Relaxed structures from a DFT study of La on Si's site in SiC (P63mc)

They can include metastable forms and reference structures, such as a clean host or a free molecule. Learned potentials proposed many of the starting structures, and made any amorphous part.

A periodic cell (C48LaSi47, charge -1), relaxed in HSE06:
96
Lattice="0 0 10.0772 9.2335 5.3309 0 0 10.6619 0" pbc="T T T"
Si 3.079 5.331 0.009
Si 6.156 10.664 0.009
C 1.538 2.658 1.883
C 4.62 2.669 1.881
C 0 5.328 1.881
C 3.078 5.332 1.893
C 6.165 5.335 1.882
C 1.533 8.004 1.881
C 4.614 7.999 1.88
C 7.698 7.989 1.881
C 3.07 10.665 1.882
C 6.155 10.663 1.893
C 7.701 13.335 1.882
C 0.001 0.001 2.309
Si 3.078 1.777 2.515
Si 1.537 4.441 2.512
Si 4.619 4.444 2.511
Si -0.001 7.108 2.514
Si 3.076 7.11 2.511
Si 6.155 7.109 2.515
Si 4.614 9.774 2.512
Si 7.694 9.772 2.511
Si 6.156 12.442 2.511
Si 0 1.789 2.607
Si 7.684 4.438 2.607
Si 1.548 9.768 2.607
C 3.072 1.774 4.412
C 4.605 4.436 4.4
C 1.538 4.457 4.4
C -0.001 7.114 4.411
C 3.09 7.101 4.4
C 6.16 7.106 4.411
C 4.628 9.767 4.4
C 7.695 9.789 4.4
C 6.143 12.433 4.4
C -0.001 1.827 4.487
C 7.652 4.419 4.487
C 1.58 9.749 4.487
Si 0 0.001 5.044
Si 1.546 2.693 5.046
Si 4.611 2.663 5.033
Si 0.001 5.339 5.033
Si 3.078 5.332 5.03
Si 6.129 5.324 5.045
Si 1.56 7.977 5.045
Si 4.623 7.994 5.033
Si 7.689 8.026 5.045
Si 3.104 10.654 5.045
Si 6.156 10.663 5.03
Si 7.674 13.31 5.045
C 1.551 2.7 6.906
C 4.615 2.665 6.923
C 0 5.334 6.923
C 3.078 5.33 6.915
C 6.118 5.325 6.904
C 1.563 7.968 6.905
C 4.618 7.996 6.923
C 7.682 8.034 6.904
C 3.113 10.655 6.905
C 6.155 10.664 6.914
C 7.67 13.3 6.904
C 9.231 5.331 6.992
Si 1.611 0.93 7.525
Si 0.001 3.554 7.546
Si 6.157 3.556 7.545
Si 7.62 6.265 7.521
Si 0.001 8.8 7.521
Si 3.077 8.886 7.546
Si 3.088 3.563 7.565
Si 1.544 6.206 7.564
Si 4.603 6.224 7.564
Si 6.146 8.897 7.564
Si 7.692 11.537 7.564
Si 4.63 11.555 7.564
C 1.881 1.086 9.305
C 7.344 6.427 9.3
C 0.003 8.482 9.301
C 0 3.531 9.442
C 6.182 3.571 9.441
C 3.057 8.898 9.442
C 3.133 3.605 9.457
C 1.561 6.144 9.456
C 4.544 6.24 9.456
C 6.102 8.944 9.456
C 7.676 11.479 9.456
C 4.689 11.574 9.457
La 9.224 5.329 10.046
Si 6.081 5.368 10.05
Si 1.548 7.914 10.049
Si 7.627 8.048 10.049
Si 3.149 10.698 10.05
Si 1.605 2.709 10.05
Si 4.639 2.679 10.068
Si -0.001 5.309 10.067
Si 4.596 8.009 10.067
Si 7.689 13.247 10.05

A periodic cell (C48LaSi47, net moment 1 μB), relaxed in HSE06:
96
Lattice="0 0 10.0772 9.2335 5.3309 0 0 10.6619 0" pbc="T T T"
Si 3.072 5.319 0.009
Si 6.024 5.332 0.004
Si 7.638 8.119 0.004
Si 6.154 10.674 0.009
C 1.549 2.661 1.89
C 0.01 5.327 1.881
C 3.088 5.327 1.89
C 6.176 5.331 1.885
C 1.55 7.993 1.89
C 4.623 7.996 1.881
C 7.709 7.987 1.885
C 3.087 10.659 1.892
C 6.164 10.659 1.89
C 4.629 13.326 1.881
C 7.707 13.329 1.888
C 0.024 10.653 2.245
Si 1.546 4.44 2.517
Si 4.619 4.434 2.516
Si 0.012 7.106 2.519
Si 3.086 7.103 2.517
Si 6.159 7.111 2.515
Si 4.624 9.772 2.518
Si 7.705 9.779 2.515
Si 3.087 12.433 2.521
Si 6.161 12.436 2.516
Si 0.021 1.779 2.596
Si 1.563 9.763 2.592
Si 7.705 15.091 2.601
C 4.608 4.434 4.399
C 1.542 4.452 4.405
C 0.006 7.113 4.414
C 3.094 7.1 4.403
C 6.165 7.106 4.407
C 4.631 9.767 4.405
C 7.7 9.79 4.399
C 3.079 12.434 4.416
C 6.151 12.435 4.403
C 0.004 1.813 4.478
C 1.578 9.751 4.482
C 7.666 15.085 4.479
Si 1.551 2.686 5.047
Si 0.007 5.337 5.034
Si 3.08 5.33 5.028
Si 6.131 5.322 5.027
Si 1.563 7.979 5.044
Si 4.624 7.994 5.03
Si 7.694 8.027 5.026
Si 0.006 10.66 5.047
Si 3.104 10.653 5.047
Si 6.159 10.664 5.027
Si 4.617 13.323 5.034
Si 7.683 13.309 5.044
C 1.551 2.691 6.915
C 4.618 2.666 6.924
C 0.001 5.333 6.924
C 3.075 5.328 6.913
C 6.11 5.324 6.893
C 1.564 7.972 6.909
C 4.618 7.998 6.92
C 7.681 8.044 6.891
C 3.106 10.656 6.914
C 6.154 10.668 6.912
C 7.677 13.303 6.911
C 9.22 5.335 7.012
Si 7.609 6.274 7.443
Si 0.006 3.557 7.542
Si 4.592 6.226 7.547
Si 0.007 8.795 7.531
Si 6.141 8.907 7.548
Si 1.609 11.588 7.545
Si 6.159 14.215 7.54
Si 3.09 3.562 7.562
Si 1.545 6.207 7.562
Si 3.079 8.887 7.551
Si 7.692 11.536 7.559
Si 4.628 11.555 7.563
C 7.21 6.514 9.255
C 0.025 8.518 9.333
C 1.818 11.698 9.35
C 0.008 3.53 9.443
C 4.544 6.244 9.444
C 3.07 8.891 9.447
C 6.104 8.94 9.444
C 6.195 14.232 9.441
C 3.13 3.588 9.456
C 1.566 6.154 9.454
C 7.683 11.483 9.453
C 4.674 11.567 9.456
La 9.067 5.376 10.002
Si 1.605 2.691 10.067
Si 0.011 5.316 10.071
Si 1.565 7.924 10.067
Si 4.596 8.011 10.073
Si 3.133 10.682 10.068
Si 7.701 13.242 10.066
Si 4.638 13.329 10.072

A periodic cell (C48LaSi47, charge +1), relaxed in HSE06:
96
Lattice="0 0 10.0772 9.2335 5.3309 0 0 10.6619 0" pbc="T T T"
Si 1.573 2.704 -0.001
Si 3.106 5.311 0.004
Si 6.099 5.36 0.005
Si 7.658 8.081 0.007
Si 6.133 10.657 0.002
C 1.544 2.689 1.894
C 4.621 2.684 1.876
C 0.005 5.346 1.874
C 3.082 5.346 1.882
C 6.157 5.354 1.889
C 1.531 8.026 1.865
C 4.616 8.015 1.874
C 7.692 8.028 1.896
C 3.078 10.682 1.886
C 6.154 10.683 1.882
C 7.712 13.356 1.865
C 9.226 5.416 2.193
Si 3.078 1.8 2.519
Si 1.543 4.461 2.517
Si 4.615 4.454 2.518
Si 0.003 7.114 2.506
Si 3.087 7.121 2.504
Si 6.156 7.135 2.52
Si 4.62 9.788 2.514
Si 7.692 9.802 2.518
Si 6.149 12.456 2.505
Si -0.001 1.856 2.595
Si 7.668 4.467 2.58
Si 1.559 9.803 2.57
C 3.074 1.784 4.412
C 4.617 4.446 4.403
C 1.542 4.46 4.404
C 0.003 7.12 4.393
C 3.092 7.11 4.385
C 6.16 7.121 4.412
C 4.618 9.779 4.401
C 7.694 9.798 4.405
C 6.146 12.444 4.387
C 7.678 4.443 4.459
C 9.232 7.156 4.485
C 1.547 9.776 4.455
Si 1.549 2.695 5.048
Si 4.614 2.671 5.027
Si 0.004 5.342 5.023
Si 3.083 5.337 5.021
Si 6.138 5.344 5.037
Si 1.561 7.984 5.005
Si 4.619 8.005 5.028
Si 7.687 8.032 5.045
Si 3.095 10.671 5.04
Si 6.151 10.67 5.021
Si 7.679 13.314 5.007
Si 9.23 5.349 5.061
C 1.546 2.685 6.92
C 0.002 5.33 6.912
C 3.09 5.321 6.904
C 6.141 5.332 6.915
C 1.58 7.957 6.869
C 4.619 7.995 6.917
C 7.689 8.025 6.918
C 3.091 10.661 6.915
C 6.145 10.659 6.904
C 4.619 13.326 6.917
C 7.658 13.286 6.873
C 9.23 15.961 7.024
Si 0.005 8.75 7.423
Si 6.156 3.554 7.531
Si 1.556 6.189 7.527
Si 4.608 6.223 7.546
Si 7.64 6.264 7.537
Si 3.083 8.885 7.531
Si 7.684 11.518 7.531
Si 1.592 0.924 7.557
Si 0.005 3.556 7.551
Si 3.09 3.557 7.556
Si 6.146 8.897 7.553
Si 4.624 11.554 7.551
C 0.024 8.269 9.226
C 1.734 1.036 9.39
C 0.006 3.546 9.447
C 3.12 3.581 9.45
C 1.572 6.138 9.425
C 4.582 6.239 9.441
C 7.45 6.421 9.385
C 3.058 8.9 9.433
C 6.116 8.93 9.445
C 7.673 11.453 9.429
C 4.652 11.57 9.446
C 6.199 14.233 9.434
La 9.157 15.688 9.993
Si 4.628 2.676 10.069
Si 0.006 5.302 10.066
Si 1.629 7.864 10.064
Si 4.612 8.013 10.067
Si 3.116 10.7 10.071
Si 7.628 13.182 10.063

A periodic cell (C48LaSi47, charge +2, net moment 1 μB), relaxed in HSE06:
96
Lattice="0 0 10.0772 9.2335 5.3309 0 0 10.6619 0" pbc="T T T"
Si 6.03 5.33 0.004
Si 1.633 7.899 0.003
Si 7.661 8.121 0.005
Si 7.634 13.212 0.002
C 1.55 2.671 1.883
C 0.009 5.334 1.87
C 3.086 5.333 1.875
C 6.168 5.334 1.879
C 1.548 8.002 1.88
C 4.626 8 1.87
C 7.705 7.998 1.881
C 3.09 10.666 1.882
C 6.163 10.664 1.875
C 4.624 13.33 1.871
C 7.706 13.331 1.878
C 0.015 0.01 2.314
Si 4.607 4.434 2.512
Si 1.548 4.452 2.511
Si 0.011 7.099 2.514
Si 3.099 7.101 2.511
Si 6.155 7.118 2.514
Si 4.631 9.773 2.511
Si 7.7 9.792 2.511
Si 3.086 12.442 2.518
Si 6.145 12.432 2.513
Si 0.018 1.855 2.59
Si 1.616 9.748 2.587
Si 7.639 15.07 2.601
C 1.541 4.447 4.397
C 4.613 4.436 4.393
C 0.004 7.108 4.4
C 3.091 7.102 4.391
C 6.16 7.108 4.4
C 4.623 9.77 4.396
C 7.698 9.784 4.392
C 3.08 12.438 4.408
C 6.151 12.435 4.393
C 0.003 1.794 4.472
C 1.556 9.765 4.471
C 7.68 15.093 4.471
Si 1.558 2.684 5.042
Si 0.005 5.329 5.023
Si 3.08 5.327 5.017
Si 6.128 5.332 5.025
Si 1.56 7.97 5.02
Si 4.62 7.998 5.023
Si 7.684 8.023 5.022
Si 3.105 10.666 5.041
Si 6.156 10.661 5.018
Si 4.618 13.325 5.027
Si 7.684 13.297 5.024
Si 0.002 10.662 5.071
C 1.547 2.679 6.912
C 0.002 5.327 6.912
C 3.08 5.322 6.901
C 6.122 5.324 6.896
C 1.569 7.967 6.889
C 4.617 7.995 6.912
C 7.687 8.032 6.891
C 3.097 10.658 6.911
C 6.152 10.663 6.901
C 4.619 13.325 6.915
C 7.674 13.296 6.894
C 9.22 15.981 7.037
Si 0.008 3.554 7.536
Si 3.089 3.557 7.548
Si 1.55 6.195 7.533
Si 4.594 6.224 7.533
Si 7.615 6.27 7.457
Si 0.007 8.784 7.454
Si 3.084 8.888 7.535
Si 6.142 8.901 7.534
Si 7.69 11.523 7.533
Si 4.628 11.553 7.549
Si 6.154 14.211 7.526
Si 1.605 11.585 7.553
C 7.287 6.483 9.298
C 0.028 8.387 9.291
C 0.012 3.54 9.437
C 3.118 3.579 9.443
C 1.561 6.16 9.431
C 4.56 6.243 9.431
C 3.075 8.898 9.436
C 6.118 8.928 9.432
C 7.689 11.482 9.432
C 4.661 11.568 9.443
C 1.746 11.668 9.381
C 6.195 14.234 9.432
La 9.067 15.885 10.024
Si 1.588 2.69 10.062
Si 0.012 5.312 10.065
Si 3.083 5.313 10.074
Si 4.61 8.011 10.065
Si 3.126 10.688 10.061
Si 6.144 10.669 10.073
Si 4.624 13.329 10.065

A periodic cell (C48LaSi47, charge +3, net moment 4 μB), relaxed in DD-RSH-CAM:
96
Lattice="0 0 10.0772 9.2335 5.3309 0 0 10.6619 0" pbc="T T T"
Si 4.624 2.671 0.001
Si 1.585 2.775 0.02
Si 0.001 5.322 0.002
Si 3.079 5.333 0.009
Si 6.042 5.312 0.021
Si 1.61 7.909 0.021
Si 4.608 8.003 0.001
Si 7.654 8.105 0.021
Si 3.194 10.648 0.02
Si 6.156 10.664 0.009
Si 7.622 13.238 0.021
C 1.538 2.664 1.893
C 4.615 2.665 1.879
C -0.001 5.332 1.879
C 3.076 5.331 1.883
C 6.155 5.33 1.893
C 1.538 7.999 1.893
C 4.616 7.996 1.879
C 7.695 7.995 1.893
C 3.076 10.662 1.893
C 6.155 10.662 1.883
C 7.693 13.329 1.893
C 9.232 5.33 2.318
Si 3.084 1.782 2.526
Si 4.599 4.433 2.524
Si 1.537 4.459 2.524
Si 3.09 7.099 2.524
Si 6.146 7.112 2.526
Si 4.629 9.765 2.524
Si 7.693 9.79 2.524
Si 6.138 12.43 2.524
Si 9.231 12.43 2.526
Si 7.626 4.404 2.605
Si 9.231 7.184 2.606
Si 1.602 9.735 2.606
C 3.076 1.777 4.41
C 4.607 4.437 4.403
C 1.537 4.452 4.402
C 3.085 7.105 4.403
C 6.155 7.108 4.41
C 4.624 9.768 4.402
C 7.694 9.784 4.402
C 6.146 12.435 4.403
C 9.232 12.44 4.411
C -0.001 1.796 4.481
C 7.678 4.434 4.481
C 1.554 9.765 4.482
Si 1.557 2.692 5.032
Si 4.616 2.666 5.031
Si 0 5.332 5.03
Si 3.077 5.332 5.024
Si 6.124 5.334 5.031
Si 1.552 7.969 5.032
Si 4.616 7.997 5.03
Si 7.676 8.023 5.031
Si 3.109 10.665 5.032
Si 6.155 10.663 5.024
Si 7.68 13.3 5.031
Si 0 0.001 5.067
C 1.549 2.698 6.904
C 4.617 2.667 6.92
C 0 5.33 6.92
C 3.078 5.332 6.909
C 6.123 5.324 6.903
C 1.56 7.974 6.905
C 4.615 7.998 6.92
C 7.685 8.028 6.904
C 3.11 10.655 6.904
C 6.156 10.662 6.909
C 7.671 13.304 6.904
C 0.001 0.001 7.048
Si 1.62 0.936 7.467
Si 0.001 3.559 7.536
Si 3.094 3.57 7.54
Si 6.151 3.552 7.535
Si 1.545 6.2 7.539
Si 4.597 6.227 7.538
Si 7.616 6.265 7.467
Si 3.082 8.884 7.536
Si 6.141 8.9 7.539
Si 7.691 11.53 7.538
Si 4.638 11.557 7.539
Si 9.232 14.126 7.468
C 1.923 1.11 9.317
C 7.317 6.437 9.317
C 9.232 13.784 9.318
C 0.002 3.535 9.442
C 3.121 3.589 9.44
C 6.172 3.563 9.441
C 1.548 6.172 9.438
C 4.572 6.242 9.438
C 3.062 8.897 9.442
C 6.118 8.918 9.438
C 7.691 11.5 9.438
C 4.667 11.571 9.439
La 0.009 0.007 10.028

A periodic cell (C48LaSi47, charge +2, net moment 3 μB), relaxed in DD-RSH-CAM:
96
Lattice="0 0 10.0772 9.2335 5.3309 0 0 10.6619 0" pbc="T T T"
Si 1.572 2.778 0.005
Si 1.61 7.893 0.006
Si 3.195 10.655 0.006
Si 7.612 13.237 0.007
C 1.53 2.667 1.883
C 4.61 2.671 1.872
C 3.07 5.333 1.876
C 6.147 5.337 1.881
C 1.534 8.003 1.881
C 4.613 7.999 1.872
C 7.686 8.002 1.881
C 3.071 10.665 1.882
C 6.149 10.668 1.877
C 9.226 10.666 1.871
C 7.689 13.336 1.883
C 9.223 5.338 2.327
Si 3.078 1.786 2.516
Si 4.601 4.442 2.512
Si 1.532 4.461 2.513
Si 3.087 7.101 2.513
Si 6.147 7.113 2.52
Si 4.625 9.766 2.515
Si 7.685 9.785 2.511
Si 6.134 12.434 2.514
Si 9.226 12.433 2.513
Si 7.616 4.417 2.596
Si 9.217 7.188 2.594
Si 1.595 9.742 2.6
C 3.074 1.779 4.402
C 4.609 4.441 4.397
C 1.535 4.455 4.394
C 3.086 7.104 4.393
C 6.154 7.11 4.409
C 4.623 9.768 4.395
C 7.691 9.781 4.396
C 6.141 12.435 4.393
C 9.23 12.442 4.4
C 7.673 4.435 4.476
C 9.23 7.13 4.475
C 1.554 9.765 4.475
Si 1.551 2.694 5.025
Si 4.614 2.669 5.024
Si 3.078 5.332 5.019
Si 6.125 5.338 5.041
Si 1.554 7.969 5.022
Si 4.617 7.996 5.029
Si 7.675 8.02 5.041
Si 3.108 10.665 5.025
Si 6.155 10.662 5.02
Si 9.229 10.663 5.024
Si 7.676 13.301 5.021
Si 9.23 5.333 5.069
C 1.548 2.698 6.894
C 4.619 2.668 6.914
C 3.078 5.33 6.903
C 6.132 5.328 6.909
C 1.563 7.968 6.892
C 4.616 7.997 6.918
C 7.686 8.019 6.909
C 3.113 10.657 6.896
C 6.157 10.663 6.903
C 9.232 10.661 6.913
C 7.67 13.303 6.889
C 0.006 10.655 7.037
Si 1.616 0.933 7.459
Si 3.092 3.569 7.535
Si 6.155 3.558 7.535
Si 1.546 6.197 7.535
Si 4.601 6.223 7.546
Si 7.617 6.267 7.544
Si 0.001 8.79 7.453
Si 3.082 8.883 7.529
Si 6.145 8.899 7.546
Si 9.23 8.886 7.535
Si 7.69 11.533 7.534
Si 4.64 11.559 7.535
C 1.94 1.127 9.3
C 0 8.399 9.293
C 3.117 3.589 9.433
C 6.17 3.573 9.436
C 1.548 6.159 9.434
C 4.564 6.232 9.441
C 7.439 6.375 9.361
C 3.057 8.897 9.434
C 6.116 8.93 9.441
C 9.224 8.872 9.436
C 7.681 11.5 9.433
C 4.668 11.579 9.434
La 0.09 10.588 10.033
Si 4.625 2.68 10.067
Si 3.085 5.333 10.075
Si 6.088 5.361 10.059
Si 4.61 8 10.064
Si 7.635 8.045 10.058
Si 9.225 10.649 10.066
Si 6.15 10.655 10.076

A periodic cell (C48LaSi47, charge +1, net moment 2 μB), relaxed in DD-RSH-CAM:
96
Lattice="0 0 10.0772 9.2335 5.3309 0 0 10.6619 0" pbc="T T T"
C 1.547 2.672 1.881
C 4.622 2.669 1.874
C 0.008 5.338 1.871
C 3.086 5.332 1.88
C 6.167 5.339 1.875
C 1.549 7.999 1.877
C 4.627 8 1.872
C 7.701 8.004 1.875
C 3.088 10.665 1.882
C 6.16 10.668 1.88
C 7.707 13.333 1.877
C 0.016 0.01 2.33
Si 3.082 1.78 2.515
Si 4.612 4.438 2.509
Si 1.545 4.453 2.51
Si 0.011 7.106 2.513
Si 3.097 7.103 2.508
Si 6.16 7.118 2.512
Si 4.629 9.774 2.51
Si 7.7 9.793 2.507
Si 6.149 12.437 2.51
Si 0.01 1.854 2.587
Si 7.641 4.413 2.598
Si 1.61 9.746 2.588
C 3.079 1.777 4.408
C 4.613 4.438 4.393
C 1.542 4.452 4.396
C 0.005 7.113 4.403
C 3.094 7.103 4.392
C 6.163 7.11 4.402
C 4.626 9.77 4.397
C 7.698 9.791 4.391
C 6.15 12.438 4.393
C 0.002 1.803 4.473
C 7.674 4.431 4.47
C 1.563 9.762 4.473
Si 1.557 2.689 5.041
Si 4.618 2.666 5.028
Si 0.006 5.335 5.026
Si 3.082 5.33 5.021
Si 6.128 5.335 5.03
Si 1.562 7.972 5.027
Si 4.624 7.998 5.027
Si 7.685 8.029 5.026
Si 3.108 10.665 5.042
Si 6.157 10.665 5.021
Si 7.684 13.302 5.03
Si 0.002 0 5.071
C 1.548 2.684 6.908
C 4.618 2.666 6.915
C 0.003 5.333 6.913
C 3.081 5.325 6.903
C 6.124 5.326 6.897
C 1.573 7.969 6.892
C 4.621 7.997 6.914
C 7.689 8.038 6.891
C 3.099 10.66 6.91
C 6.152 10.667 6.904
C 7.675 13.301 6.898
C 9.221 5.324 7.02
Si 0.007 3.558 7.538
Si 6.156 3.554 7.532
Si 1.552 6.199 7.544
Si 4.598 6.225 7.543
Si 7.614 6.279 7.488
Si 0.011 8.786 7.482
Si 3.087 8.888 7.539
Si 6.146 8.904 7.545
Si 7.691 11.529 7.542
Si 1.601 0.924 7.551
Si 3.089 3.559 7.553
Si 4.628 11.557 7.553
C 7.313 6.481 9.298
C 0.037 8.41 9.294
C 1.765 1.02 9.366
C 0.006 3.543 9.436
C 3.121 3.581 9.446
C 6.193 3.576 9.434
C 1.57 6.148 9.437
C 4.55 6.241 9.438
C 3.073 8.896 9.437
C 6.109 8.952 9.439
C 7.682 11.482 9.437
C 4.661 11.574 9.447
La 9.068 15.891 10.04
Si 1.585 2.692 10.054
Si 4.629 2.673 10.064
Si 0.01 5.314 10.061
Si 3.083 5.313 10.076
Si 6.051 5.357 10.06
Si 1.611 7.895 10.062
Si 4.609 8.013 10.061
Si 7.64 8.105 10.058
Si 3.123 10.69 10.056
Si 6.143 10.677 10.076
Si 7.661 13.223 10.063

A periodic cell (C48LaSi47, net moment 1 μB), relaxed in DD-RSH-CAM:
96
Lattice="0 0 10.0772 9.2335 5.3309 0 0 10.6619 0" pbc="T T T"
Si 3.088 5.325 0.005
Si 6.142 10.664 0.005
C 1.539 2.675 1.887
C 4.618 2.678 1.877
C 0.002 5.337 1.877
C 3.08 5.341 1.886
C 6.165 5.343 1.88
C 1.537 8.012 1.878
C 4.62 8.008 1.876
C 7.699 8.008 1.884
C 3.074 10.674 1.883
C 6.156 10.673 1.886
C 7.704 13.342 1.878
C 0.003 0.028 2.246
Si 3.075 1.788 2.515
Si 1.541 4.45 2.513
Si 4.62 4.451 2.51
Si 0.003 7.11 2.509
Si 3.088 7.116 2.51
Si 6.16 7.12 2.514
Si 4.614 9.782 2.511
Si 7.693 9.783 2.512
Si 6.146 12.447 2.51
Si 0.002 1.805 2.591
Si 7.687 4.456 2.594
Si 1.55 9.788 2.591
C 3.072 1.78 4.41
C 4.61 4.441 4.397
C 1.54 4.46 4.401
C 0.002 7.116 4.401
C 3.096 7.104 4.394
C 6.163 7.111 4.408
C 4.625 9.772 4.399
C 7.694 9.793 4.399
C 6.14 12.436 4.394
C 0 1.826 4.48
C 7.661 4.426 4.471
C 1.573 9.758 4.472
Si 0 0.006 5.035
Si 1.545 2.694 5.044
Si 4.61 2.668 5.028
Si 0.001 5.338 5.026
Si 3.082 5.332 5.023
Si 6.134 5.332 5.037
Si 1.565 7.979 5.018
Si 4.627 8 5.028
Si 7.691 8.027 5.04
Si 3.101 10.662 5.04
Si 6.154 10.664 5.023
Si 7.673 13.309 5.019
C 1.548 2.693 6.91
C 4.618 2.666 6.919
C 0.001 5.331 6.916
C 3.081 5.327 6.908
C 6.124 5.328 6.904
C 1.572 7.961 6.883
C 4.617 7.997 6.918
C 7.686 8.03 6.905
C 3.107 10.66 6.908
C 6.152 10.661 6.908
C 7.666 13.292 6.885
C 9.23 15.983 6.997
Si 0.004 8.786 7.438
Si 1.605 0.928 7.537
Si 0.002 3.553 7.548
Si 6.157 3.557 7.534
Si 1.55 6.197 7.542
Si 7.621 6.268 7.523
Si 3.081 8.888 7.536
Si 7.688 11.527 7.542
Si 3.088 3.561 7.557
Si 4.603 6.224 7.554
Si 6.147 8.896 7.556
Si 4.63 11.556 7.557
C 0.013 8.314 9.243
C 1.809 1.059 9.342
C 7.388 6.425 9.326
C 0.002 3.544 9.444
C 3.122 3.598 9.45
C 6.187 3.578 9.434
C 1.56 6.148 9.439
C 4.553 6.242 9.448
C 3.064 8.903 9.435
C 6.112 8.944 9.448
C 7.678 11.476 9.44
C 4.672 11.579 9.451
La 9.193 15.814 9.993
Si 1.585 2.704 10.062
Si 4.627 2.683 10.068
Si 0.001 5.306 10.069
Si 6.086 5.377 10.059
Si 1.615 7.889 10.072
Si 4.609 8.013 10.066
Si 7.643 8.057 10.061
Si 3.133 10.705 10.06
Si 7.632 13.216 10.072

A periodic cell (C48LaSi47, charge -1), relaxed in DD-RSH-CAM:
96
Lattice="0 0 10.0772 9.2335 5.3309 0 0 10.6619 0" pbc="T T T"
Si 3.079 5.331 0.009
Si 6.156 10.664 0.009
C 1.538 2.658 1.883
C 4.621 2.669 1.881
C 0 5.328 1.881
C 3.078 5.332 1.893
C 6.165 5.336 1.882
C 1.533 8.003 1.881
C 4.614 7.999 1.88
C 7.697 7.989 1.881
C 3.07 10.665 1.882
C 6.156 10.663 1.893
C 7.702 13.335 1.883
C 0.001 0.001 2.313
Si 3.078 1.778 2.516
Si 1.537 4.441 2.512
Si 4.618 4.444 2.511
Si -0.001 7.108 2.515
Si 3.076 7.11 2.511
Si 6.155 7.11 2.516
Si 4.614 9.774 2.512
Si 7.694 9.772 2.512
Si 6.156 12.441 2.512
Si 0 1.789 2.607
Si 7.684 4.438 2.607
Si 1.548 9.768 2.607
C 3.072 1.774 4.413
C 4.604 4.436 4.4
C 1.538 4.457 4.401
C -0.001 7.115 4.412
C 3.09 7.101 4.4
C 6.161 7.106 4.412
C 4.629 9.767 4.401
C 7.695 9.789 4.4
C 6.143 12.433 4.4
C -0.001 1.828 4.487
C 7.651 4.419 4.486
C 1.581 9.748 4.487
Si 0 0.001 5.041
Si 1.545 2.694 5.046
Si 4.611 2.663 5.033
Si 0.001 5.339 5.033
Si 3.078 5.332 5.031
Si 6.128 5.324 5.045
Si 1.561 7.977 5.045
Si 4.623 7.994 5.033
Si 7.689 8.026 5.045
Si 3.104 10.653 5.045
Si 6.156 10.663 5.03
Si 7.673 13.31 5.045
C 1.55 2.7 6.906
C 4.614 2.664 6.923
C 0 5.334 6.923
C 3.078 5.33 6.915
C 6.118 5.325 6.904
C 1.563 7.968 6.905
C 4.619 7.996 6.923
C 7.681 8.034 6.904
C 3.113 10.655 6.905
C 6.155 10.664 6.915
C 7.67 13.3 6.904
C 9.231 5.331 6.989
Si 1.611 0.93 7.524
Si 0.001 3.554 7.545
Si 6.157 3.556 7.544
Si 7.62 6.265 7.52
Si 0.001 8.8 7.52
Si 3.077 8.885 7.545
Si 3.088 3.563 7.565
Si 1.545 6.206 7.564
Si 4.603 6.224 7.564
Si 6.146 8.897 7.564
Si 7.692 11.537 7.564
Si 4.629 11.555 7.565
C 1.884 1.087 9.303
C 7.341 6.429 9.298
C 0.004 8.479 9.299
C 0 3.531 9.442
C 6.182 3.571 9.441
C 3.058 8.897 9.442
C 3.133 3.605 9.458
C 1.562 6.144 9.457
C 4.544 6.24 9.457
C 6.102 8.944 9.456
C 7.676 11.479 9.456
C 4.689 11.573 9.457
La 9.224 5.329 10.048
Si 6.081 5.367 10.05
Si 1.548 7.914 10.05
Si 7.627 8.049 10.049
Si 3.15 10.697 10.05
Si 1.605 2.71 10.05
Si 4.639 2.679 10.068
Si -0.001 5.309 10.067
Si 4.597 8.008 10.067
Si 7.689 13.247 10.05

A periodic cell (C48LaSi47, net moment 1 μB), relaxed in DD-RSH-CAM:
96
Lattice="0 0 10.0772 9.2335 5.3309 0 0 10.6619 0" pbc="T T T"
Si 3.072 5.319 0.008
Si 6.024 5.331 0.004
Si 7.639 8.118 0.003
Si 6.154 10.674 0.009
C 1.549 2.661 1.89
C 0.01 5.327 1.881
C 3.088 5.327 1.889
C 6.175 5.331 1.886
C 1.549 7.994 1.89
C 4.623 7.996 1.881
C 7.709 7.987 1.886
C 3.087 10.659 1.892
C 6.164 10.659 1.889
C 4.629 13.326 1.881
C 7.707 13.329 1.888
C 0.023 10.653 2.25
Si 1.546 4.44 2.517
Si 4.618 4.434 2.516
Si 0.011 7.106 2.519
Si 3.086 7.104 2.517
Si 6.159 7.111 2.515
Si 4.624 9.772 2.518
Si 7.704 9.78 2.515
Si 3.086 12.433 2.521
Si 6.161 12.436 2.516
Si 0.021 1.78 2.597
Si 1.563 9.763 2.592
Si 7.704 15.091 2.602
C 4.608 4.433 4.399
C 1.542 4.452 4.405
C 0.005 7.113 4.414
C 3.094 7.1 4.403
C 6.165 7.106 4.407
C 4.631 9.767 4.405
C 7.7 9.791 4.399
C 3.078 12.434 4.417
C 6.15 12.434 4.403
C 0.004 1.815 4.478
C 1.579 9.751 4.481
C 7.665 15.085 4.479
Si 1.551 2.687 5.047
Si 0.007 5.338 5.034
Si 3.08 5.33 5.028
Si 6.13 5.322 5.027
Si 1.564 7.979 5.044
Si 4.624 7.994 5.03
Si 7.694 8.028 5.026
Si 0.006 10.66 5.043
Si 3.104 10.653 5.047
Si 6.159 10.664 5.027
Si 4.617 13.323 5.034
Si 7.683 13.309 5.044
C 1.551 2.691 6.915
C 4.617 2.666 6.925
C 0.002 5.333 6.925
C 3.075 5.328 6.913
C 6.111 5.324 6.893
C 1.564 7.972 6.909
C 4.618 7.998 6.92
C 7.681 8.044 6.891
C 3.107 10.656 6.913
C 6.154 10.668 6.912
C 7.676 13.303 6.911
C 9.222 5.334 7.009
Si 7.61 6.274 7.443
Si 0.006 3.557 7.542
Si 4.593 6.226 7.548
Si 0.007 8.795 7.529
Si 6.141 8.906 7.548
Si 1.61 11.588 7.543
Si 6.159 14.215 7.54
Si 3.09 3.562 7.562
Si 1.545 6.207 7.562
Si 3.079 8.886 7.551
Si 7.692 11.536 7.56
Si 4.628 11.555 7.563
C 7.208 6.515 9.254
C 0.024 8.515 9.331
C 1.82 11.7 9.348
C 0.009 3.531 9.442
C 4.544 6.244 9.445
C 3.07 8.891 9.447
C 6.104 8.94 9.444
C 6.194 14.232 9.441
C 3.131 3.588 9.456
C 1.567 6.154 9.455
C 7.682 11.483 9.453
C 4.675 11.567 9.456
La 9.07 5.375 10.005
Si 1.605 2.692 10.066
Si 0.01 5.317 10.071
Si 1.565 7.924 10.066
Si 4.596 8.011 10.073
Si 3.133 10.682 10.067
Si 7.7 13.241 10.066
Si 4.637 13.329 10.072
